Relaxed structures: P6/mmm TaB2(10-12) on Cmcm YBO3(100)

3 cells of TaB2(10-12) on 1 of YBO3(100), with [10-1-1] along [010]; the film is strained by +3.8% and −4.7% in the plane and +0.9% along its normal. The learned potential PET-MAD placed the film on the substrate, for up to three pairs of terminations. DFT then relaxed up to 6 Å on each side of the interface, with the rest of the substrate held and the rest of the film rigid, and the same atoms of each slab alone.

The interface (72 B, 72 O, 24 Ta and 24 Y atoms), relaxed in r2SCAN+rVV10:
192
Lattice="6.5191 0 0 0 8.8158 0 0 0 48" pbc="T T F"
O 2.041 0.922 7.364
O 2.041 3.487 7.365
O 4.481 5.329 7.362
O 4.48 7.894 7.362
Y -0.001 0 7.692
Y 0.003 4.41 7.692
B 1.791 2.205 7.929
B 4.728 6.612 7.926
O 0.221 2.204 8.104
O 6.301 6.612 8.103
Y 3.259 0 9.157
Y 3.26 4.408 9.16
O 2.461 2.203 9.306
O 4.06 6.611 9.304
O 5.298 0.928 9.396
B 5.988 2.205 9.4
O 5.303 3.486 9.398
O 1.223 5.336 9.398
B 0.532 6.613 9.401
O 1.217 7.893 9.399
O 0.357 2.203 10.576
O 6.162 6.61 10.576
B 1.883 2.203 10.702
B 4.636 6.611 10.702
Y 0 0 11.322
O 2.224 0.961 11.326
O 2.225 3.446 11.323
Y 0 4.407 11.322
O 4.294 5.369 11.325
O 4.295 7.854 11.324
O 5.487 0.953 13.023
O 5.487 3.455 13.023
O 1.032 5.361 13.023
O 1.032 7.862 13.023
Y 3.26 0 13.08
Y 3.26 4.408 13.08
B 5.127 2.204 13.642
B 1.392 6.612 13.642
O 3.627 2.204 13.777
O 2.892 6.612 13.777
Y 0 0 15.007
O 2.052 0.935 15.007
B 2.76 2.204 15.007
O 5.753 2.204 15.007
O 2.052 3.472 15.007
Y 0 4.408 15.007
O 4.467 5.343 15.007
O 0.766 6.612 15.007
B 3.759 6.612 15.007
O 4.467 7.88 15.007
O 3.627 2.204 16.238
O 2.892 6.612 16.238
B 5.127 2.204 16.373
B 1.392 6.612 16.373
Y 3.26 0 16.934
Y 3.26 4.408 16.934
O 5.487 0.953 16.991
O 5.487 3.455 16.991
O 1.032 5.361 16.991
O 1.032 7.862 16.991
Y 0 0 18.734
O 2.228 0.953 18.677
O 2.228 3.455 18.677
Y 0 4.408 18.734
O 4.291 5.361 18.677
O 4.291 7.862 18.677
B 1.868 2.204 19.296
B 4.651 6.612 19.296
O 0.368 2.204 19.431
O 6.152 6.612 19.431
Y 3.26 0 20.662
O 5.312 0.935 20.662
O 2.494 2.204 20.662
B 6.02 2.204 20.662
O 5.312 3.472 20.662
Y 3.26 4.408 20.662
O 1.207 5.343 20.662
B 0.499 6.612 20.662
O 4.026 6.612 20.662
O 1.207 7.88 20.662
O 0.368 2.204 21.892
O 6.152 6.612 21.892
B 1.868 2.204 22.027
B 4.651 6.612 22.027
Y 0 0 22.588
O 2.228 0.953 22.646
O 2.228 3.455 22.646
Y 0 4.408 22.588
O 4.291 5.361 22.646
O 4.291 7.862 22.646
O 5.48 0.958 24.332
O 5.48 3.45 24.332
O 1.069 5.358 24.305
O 1.069 7.866 24.305
Y 3.269 0.012 24.401
Y 3.269 4.396 24.401
B 1.424 6.612 24.911
B 5.121 2.204 24.959
O 3.628 2.204 25.131
O 2.925 6.612 25.066
Y 0.021 0.008 26.313
O 5.763 2.204 26.31
Y 0.021 4.4 26.314
O 4.48 5.352 26.339
O 0.776 6.612 26.251
B 3.767 6.612 26.305
O 4.48 7.872 26.339
O 2.087 0.93 26.397
B 2.789 2.204 26.396
O 2.087 3.478 26.397
O 2.846 6.612 27.515
O 3.683 2.204 27.61
B 1.36 6.612 27.594
B 5.167 2.204 27.681
O 5.593 0.957 28.282
O 5.593 3.45 28.283
Y 3.346 4.48 28.342
O 0.887 5.413 28.266
O 0.887 7.811 28.267
Y 3.347 8.745 28.341
Ta 0.106 0.699 30.112
Ta 0.106 3.706 30.112
Ta 0.294 6.61 30.064
B 2.496 0.735 30.587
B 2.496 3.67 30.587
B 2.568 6.61 30.557
B 1.764 2.202 30.74
B 1.81 5.142 30.945
B 1.81 8.079 30.945
Ta 4.159 2.202 31.482
Ta 4.194 5.155 31.491
Ta 4.194 8.066 31.491
B 0.145 2.202 31.903
B 0.157 5.136 31.932
B 0.157 8.084 31.932
B 5.89 0.738 32.342
B 5.89 3.667 32.342
B 5.896 6.61 32.319
Ta 1.821 0.732 32.87
Ta 1.821 3.673 32.869
Ta 1.816 6.61 32.868
B 4.313 0.734 33.316
B 4.313 3.671 33.316
B 4.32 6.61 33.332
B 3.53 2.203 33.754
B 3.538 5.141 33.776
B 3.538 8.08 33.776
Ta 5.999 5.14 34.248
Ta 5.999 8.081 34.248
Ta 6.014 2.202 34.266
B 1.976 2.203 34.748
B 1.982 5.137 34.75
B 1.982 8.084 34.75
B 1.211 0.732 35.224
B 1.211 3.673 35.224
B 1.207 6.61 35.212
Ta 3.691 0.733 35.683
Ta 3.691 3.672 35.683
Ta 3.691 6.611 35.683
B 6.187 0.733 36.143
B 6.187 3.671 36.143
B 6.187 6.61 36.143
B 5.396 2.202 36.598
B 5.396 5.141 36.598
B 5.396 8.079 36.598
Ta 1.337 2.203 37.117
Ta 1.337 5.141 37.117
Ta 1.337 8.08 37.117
B 3.809 2.203 37.546
B 3.809 5.141 37.546
B 3.809 8.08 37.546
B 2.992 0.733 38.004
B 2.992 3.671 38.004
B 2.992 6.61 38.004
Ta 5.525 0.733 38.457
Ta 5.525 3.671 38.457
Ta 5.525 6.61 38.457
B 1.418 0.733 39.13
B 1.418 3.672 39.13
B 1.418 6.61 39.13
B 0.637 2.202 39.571
B 0.637 5.14 39.571
B 0.637 8.079 39.571
Ta 3.211 2.202 39.811
Ta 3.211 5.141 39.811
Ta 3.211 8.079 39.811
B 5.547 2.201 40.379
B 5.547 5.139 40.379
B 5.547 8.078 40.379
B 4.743 0.731 40.653
B 4.743 3.67 40.653
B 4.743 6.608 40.653

The strained slab of P6/mmm TaB2(10-12) alone (48 B and 24 Ta atoms), relaxed in r2SCAN+rVV10:
72
Lattice="6.5191 0 0 0 8.8158 0 0 0 24" pbc="T T F"
Ta 0.35 0.735 6.812
B 2.134 2.204 6.788
Ta 0.35 3.673 6.812
B 2.133 5.143 6.789
Ta 0.35 6.612 6.812
B 2.133 8.081 6.79
B 2.703 0.735 7.064
B 2.703 3.673 7.064
B 2.704 6.612 7.064
Ta 4.275 2.204 7.991
Ta 4.275 5.142 7.991
Ta 4.275 8.081 7.991
B 0.197 2.204 8.543
B 0.197 5.142 8.543
B 0.197 8.081 8.543
B 5.936 0.735 8.941
B 5.936 3.673 8.941
B 5.936 6.612 8.941
Ta 1.882 0.735 9.406
Ta 1.882 3.673 9.406
Ta 1.882 6.612 9.406
B 4.355 0.735 9.862
B 4.355 3.673 9.862
B 4.355 6.612 9.862
B 3.575 2.204 10.297
B 3.575 5.143 10.297
B 3.575 8.081 10.297
Ta 6.048 2.204 10.82
Ta 6.048 5.142 10.82
Ta 6.048 8.081 10.82
B 2.021 2.204 11.267
B 2.021 5.143 11.267
B 2.021 8.081 11.267
B 1.264 0.735 11.762
B 1.264 3.673 11.762
B 1.264 6.612 11.762
Ta 3.728 0.735 12.229
Ta 3.728 3.673 12.229
Ta 3.728 6.612 12.229
B 6.223 0.734 12.688
B 6.223 3.673 12.688
B 6.223 6.611 12.688
B 5.433 2.204 13.143
B 5.433 5.142 13.143
B 5.433 8.081 13.143
Ta 1.374 2.204 13.663
Ta 1.374 5.142 13.663
Ta 1.374 8.081 13.663
B 3.846 2.204 14.092
B 3.846 5.142 14.092
B 3.846 8.081 14.092
B 3.029 0.734 14.549
B 3.029 3.673 14.549
B 3.029 6.611 14.549
Ta 5.562 0.734 15.002
Ta 5.562 3.673 15.002
Ta 5.562 6.611 15.002
B 1.455 0.735 15.675
B 1.455 3.673 15.675
B 1.455 6.612 15.675
B 0.673 2.203 16.116
B 0.673 5.142 16.116
B 0.673 8.08 16.116
Ta 3.247 2.204 16.356
Ta 3.247 5.142 16.356
Ta 3.247 8.081 16.356
B 5.584 2.202 16.925
B 5.584 5.141 16.925
B 5.584 8.079 16.925
B 4.78 0.732 17.199
B 4.78 3.671 17.199
B 4.78 6.609 17.199

The interface (72 B, 72 O, 24 Ta and 24 Y atoms), relaxed in r2SCAN+rVV10:
192
Lattice="6.5191 0 0 0 8.8158 0 0 0 46.08" pbc="T T F"
O 2.041 0.922 6.585
O 2.041 3.487 6.587
O 4.481 5.329 6.583
O 4.48 7.894 6.583
Y -0.001 0 6.914
Y 0.003 4.41 6.914
B 4.728 6.612 7.148
B 1.791 2.205 7.15
O 0.221 2.204 7.325
O 6.301 6.612 7.325
Y 3.259 0 8.379
Y 3.26 4.408 8.381
O 2.461 2.203 8.528
O 4.06 6.611 8.526
O 5.298 0.928 8.617
B 5.988 2.205 8.622
O 5.303 3.486 8.619
O 1.223 5.336 8.619
B 0.532 6.613 8.623
O 1.217 7.893 8.62
O 0.357 2.203 9.798
O 6.162 6.61 9.798
B 1.883 2.203 9.924
B 4.636 6.611 9.924
Y 0 0 10.543
O 2.224 0.961 10.547
O 2.225 3.446 10.545
Y 0 4.407 10.543
O 4.294 5.369 10.546
O 4.295 7.854 10.546
O 5.487 0.953 12.245
O 5.487 3.455 12.245
O 1.032 5.361 12.245
O 1.032 7.862 12.245
Y 3.26 0 12.302
Y 3.26 4.408 12.302
B 5.127 2.204 12.863
B 1.392 6.612 12.863
O 3.627 2.204 12.998
O 2.892 6.612 12.998
Y 0 0 14.229
O 2.052 0.935 14.229
B 2.76 2.204 14.229
O 5.753 2.204 14.229
O 2.052 3.472 14.229
Y 0 4.408 14.229
O 4.467 5.343 14.229
O 0.766 6.612 14.229
B 3.759 6.612 14.229
O 4.467 7.88 14.229
O 3.627 2.204 15.459
O 2.892 6.612 15.459
B 5.127 2.204 15.595
B 1.392 6.612 15.595
Y 3.26 0 16.156
O 5.487 0.953 16.213
O 5.487 3.455 16.213
Y 3.26 4.408 16.156
O 1.032 5.361 16.213
O 1.032 7.862 16.213
O 2.228 0.953 17.899
O 2.228 3.455 17.899
O 4.291 5.361 17.899
O 4.291 7.862 17.899
Y 0 0 17.956
Y 0 4.408 17.956
B 1.868 2.204 18.517
B 4.651 6.612 18.517
O 0.368 2.204 18.653
O 6.152 6.612 18.653
Y 3.26 0 19.883
O 5.312 0.935 19.883
O 2.494 2.204 19.883
B 6.02 2.204 19.883
O 5.312 3.472 19.883
Y 3.26 4.408 19.883
O 1.207 5.343 19.883
B 0.499 6.612 19.883
O 4.026 6.612 19.883
O 1.207 7.88 19.883
O 0.368 2.204 21.113
O 6.152 6.612 21.113
B 1.868 2.204 21.249
B 4.651 6.612 21.249
Y 0 0 21.81
Y 0 4.408 21.81
O 2.228 0.953 21.867
O 2.228 3.455 21.867
O 4.291 5.361 21.867
O 4.291 7.862 21.867
O 5.467 0.952 23.518
O 5.467 3.457 23.52
Y 3.261 4.419 23.618
O 1.012 5.373 23.589
O 1.013 7.851 23.59
Y 3.262 8.804 23.619
B 5.111 2.204 24.121
B 1.397 6.612 24.211
O 3.607 2.204 24.272
O 2.879 6.611 24.334
O 2.041 0.939 25.527
B 2.741 2.204 25.499
O 5.747 2.204 25.465
O 2.04 3.469 25.525
Y 0.008 4.446 25.531
O 4.456 5.336 25.539
O 4.459 7.887 25.534
Y 0.008 8.777 25.531
O 0.802 6.612 25.623
B 3.769 6.613 25.569
O 3.635 2.206 26.715
B 5.111 2.204 26.761
O 2.945 6.615 26.814
B 1.466 6.613 26.989
O 5.512 0.941 27.364
O 5.514 3.465 27.364
Y 3.203 0.052 27.535
Y 3.208 4.363 27.528
O 1.133 5.347 27.614
O 1.13 7.878 27.615
B 5.586 0.79 28.852
B 5.587 3.615 28.852
B 5.505 6.61 29.049
B 4.81 5.154 29.381
B 4.81 8.066 29.38
B 4.831 2.202 29.531
Ta 0.648 5.152 29.789
Ta 0.647 8.069 29.789
Ta 0.66 2.202 29.967
B 3.175 2.202 30.16
B 3.202 5.152 30.201
B 3.202 8.069 30.201
B 2.414 0.722 30.595
B 2.414 3.682 30.596
B 2.411 6.61 30.602
Ta 4.813 0.727 31.249
Ta 4.813 3.678 31.249
Ta 4.839 6.61 31.266
B 0.811 6.61 31.63
B 0.831 0.714 31.666
B 0.832 3.691 31.666
B 0.054 2.202 32.164
B 0.033 5.144 32.152
B 0.033 8.076 32.153
Ta 2.489 2.202 32.631
Ta 2.488 5.148 32.63
Ta 2.488 8.072 32.63
B 4.971 2.202 33.096
B 4.974 5.14 33.124
B 4.974 8.08 33.124
B 4.181 0.735 33.57
B 4.181 3.67 33.57
B 4.179 6.61 33.578
Ta 0.127 0.731 34.033
Ta 0.127 3.674 34.033
Ta 0.13 6.61 34.012
B 2.617 0.733 34.512
B 2.617 3.672 34.512
B 2.617 6.61 34.512
B 1.84 2.202 34.975
B 1.84 5.141 34.975
B 1.84 8.079 34.975
Ta 4.32 2.202 35.459
Ta 4.32 5.141 35.459
Ta 4.32 8.079 35.459
B 0.278 2.202 35.926
B 0.278 5.141 35.926
B 0.278 8.079 35.926
B 6.009 0.733 36.381
B 6.009 3.672 36.381
B 6.009 6.61 36.381
Ta 1.956 0.732 36.846
Ta 1.956 3.671 36.846
Ta 1.956 6.609 36.846
B 4.428 0.733 37.33
B 4.428 3.671 37.33
B 4.428 6.61 37.33
B 3.619 2.203 37.751
B 3.619 5.141 37.751
B 3.619 8.08 37.751
Ta 6.146 2.203 38.247
Ta 6.146 5.142 38.247
Ta 6.146 8.08 38.247
B 1.933 2.202 38.973
B 1.933 5.14 38.973
B 1.933 8.079 38.973
B 1.215 0.731 39.164
B 1.215 3.67 39.164
B 1.215 6.608 39.164
Ta 3.639 0.735 39.486
Ta 3.639 3.673 39.486
Ta 3.639 6.612 39.486

The strained slab of P6/mmm TaB2(10-12) alone (48 B and 24 Ta atoms), relaxed in r2SCAN+rVV10:
72
Lattice="6.5191 0 0 0 8.8158 0 0 0 24" pbc="T T F"
B 5.578 0.735 6.759
B 5.578 3.674 6.759
B 5.578 6.612 6.759
B 4.772 2.204 7.034
B 4.772 5.143 7.034
B 4.772 8.082 7.034
Ta 0.601 2.204 7.623
Ta 0.601 5.143 7.623
Ta 0.601 8.082 7.623
B 3.179 2.204 7.895
B 3.179 5.143 7.895
B 3.179 8.082 7.895
B 2.4 0.735 8.324
B 2.4 3.674 8.324
B 2.4 6.612 8.324
Ta 4.788 0.735 8.98
Ta 4.788 3.674 8.98
Ta 4.788 6.612 8.98
B 0.826 0.735 9.412
B 0.826 3.674 9.412
B 0.826 6.612 9.412
B 0.011 2.204 9.862
B 0.011 5.143 9.862
B 0.011 8.082 9.862
Ta 2.471 2.204 10.357
Ta 2.471 5.143 10.357
Ta 2.471 8.082 10.357
B 4.951 2.204 10.836
B 4.951 5.143 10.836
B 4.951 8.082 10.836
B 4.16 0.735 11.295
B 4.16 3.674 11.295
B 4.16 6.612 11.295
Ta 0.106 0.735 11.75
Ta 0.106 3.674 11.75
Ta 0.106 6.612 11.75
B 2.596 0.735 12.237
B 2.596 3.674 12.237
B 2.596 6.612 12.237
B 1.819 2.204 12.7
B 1.819 5.143 12.7
B 1.819 8.081 12.7
Ta 4.299 2.204 13.183
Ta 4.299 5.143 13.183
Ta 4.299 8.082 13.183
B 0.257 2.204 13.651
B 0.257 5.143 13.651
B 0.257 8.082 13.651
B 5.988 0.735 14.106
B 5.988 3.674 14.106
B 5.988 6.612 14.106
Ta 1.935 0.734 14.571
Ta 1.935 3.673 14.571
Ta 1.935 6.612 14.571
B 4.407 0.735 15.055
B 4.407 3.674 15.055
B 4.407 6.612 15.055
B 3.598 2.205 15.476
B 3.598 5.143 15.476
B 3.598 8.082 15.476
Ta 6.125 2.205 15.972
Ta 6.125 5.144 15.972
Ta 6.125 8.082 15.972
B 1.912 2.204 16.698
B 1.912 5.143 16.698
B 1.912 8.081 16.698
B 1.194 0.733 16.889
B 1.194 3.672 16.889
B 1.194 6.611 16.889
Ta 3.618 0.737 17.211
Ta 3.618 3.675 17.211
Ta 3.618 6.614 17.211
